Relaxed surfaces of Ba2K2Hf2MgO5F6 (P4/nmm)

Miller indices refer to the conventional cell with roughly a = 4.1 Å, c = 31.1 Å. A slab's termination, or an adsorbate's site, needn't be the most stable one. Unless it was free, the lattice is the bulk crystal's, which may come from another functional.

A (001) slab (4 Ba, 12 F, 4 Hf, 4 K, 2 Mg and 10 O atoms), relaxed in r2SCAN+rVV10:
36
Lattice="4.1123 0 0 0 4.1123 0 0 0 44.2077" pbc="T T F"
F 3.084 3.084 7.884
K 1.028 1.028 8.024
Mg 3.084 3.084 9.812
F 3.084 1.028 9.858
F 1.028 3.084 9.858
F 3.084 3.084 11.781
K 1.028 1.028 11.854
O 3.084 1.028 13.906
O 1.028 3.084 13.906
Hf 3.084 3.084 13.934
Ba 1.028 1.028 15.982
O 3.084 3.084 15.978
Hf 3.084 3.084 18.038
O 3.084 1.028 18.089
O 1.028 3.084 18.089
F 3.084 3.084 20.117
Ba 1.028 1.028 20.522
F 3.084 1.028 22.104
F 1.028 3.084 22.104
Ba 3.084 3.084 23.686
F 1.028 1.028 24.091
O 3.084 1.028 26.119
O 1.028 3.084 26.119
Hf 1.028 1.028 26.169
O 1.028 1.028 28.23
Ba 3.084 3.084 28.226
Hf 1.028 1.028 30.273
O 3.084 1.028 30.302
O 1.028 3.084 30.302
F 1.028 1.028 32.427
K 3.084 3.084 32.354
F 3.084 1.028 34.35
F 1.028 3.084 34.35
Mg 1.028 1.028 34.396
K 3.084 3.084 36.184
F 1.028 1.028 36.324

A (001) slab (8 Ba, 24 F, 8 Hf, 8 K, 4 Mg and 20 O atoms), relaxed in r2SCAN+rVV10 with the first 38 atoms held:
72
Lattice="4.1123 0 0 0 4.1123 0 0 0 75.0439" pbc="T T F"
F 3.084 1.028 22.104
F 1.028 3.084 22.104
Ba 3.084 3.084 23.687
F 1.028 1.028 24.09
O 3.084 1.028 26.114
O 1.028 3.084 26.114
Hf 1.028 1.028 26.165
O 1.028 1.028 28.226
Ba 3.084 3.084 28.222
Hf 1.028 1.028 30.271
O 3.084 1.028 30.3
O 1.028 3.084 30.3
K 3.084 3.084 32.348
F 1.028 1.028 32.418
F 3.084 1.028 34.335
F 1.028 3.084 34.335
Mg 1.028 1.028 34.376
K 3.084 3.084 36.168
F 1.028 1.028 36.308
F 3.084 3.084 38.736
K 1.028 1.028 38.875
F 3.084 1.028 40.709
F 1.028 3.084 40.709
Mg 3.084 3.084 40.668
F 3.084 3.084 42.626
K 1.028 1.028 42.696
O 3.084 1.028 44.744
O 1.028 3.084 44.744
Hf 3.084 3.084 44.773
Ba 1.028 1.028 46.821
O 3.084 3.084 46.818
O 3.084 1.028 48.93
O 1.028 3.084 48.93
Hf 3.084 3.084 48.879
F 3.084 3.084 50.954
Ba 1.028 1.028 51.357
F 3.084 1.028 52.94
F 1.028 3.084 52.94
F 3.084 3.084 7.884
K 1.028 1.028 8.024
Mg 3.084 3.084 9.812
F 3.084 1.028 9.858
F 1.028 3.084 9.858
F 3.084 3.084 11.781
K 1.028 1.028 11.854
O 3.084 1.028 13.906
O 1.028 3.084 13.906
Hf 3.084 3.084 13.934
Ba 1.028 1.028 15.982
O 3.084 3.084 15.978
Hf 3.084 3.084 18.038
O 3.084 1.028 18.089
O 1.028 3.084 18.089
F 3.084 3.084 20.117
Ba 1.028 1.028 20.522
Ba 3.084 3.084 54.522
F 1.028 1.028 54.927
Hf 1.028 1.028 57.005
O 3.084 1.028 56.955
O 1.028 3.084 56.955
O 1.028 1.028 59.066
Ba 3.084 3.084 59.062
Hf 1.028 1.028 61.11
O 3.084 1.028 61.138
O 1.028 3.084 61.138
K 3.084 3.084 63.19
F 1.028 1.028 63.263
Mg 1.028 1.028 65.232
F 3.084 1.028 65.186
F 1.028 3.084 65.186
K 3.084 3.084 67.02
F 1.028 1.028 67.16
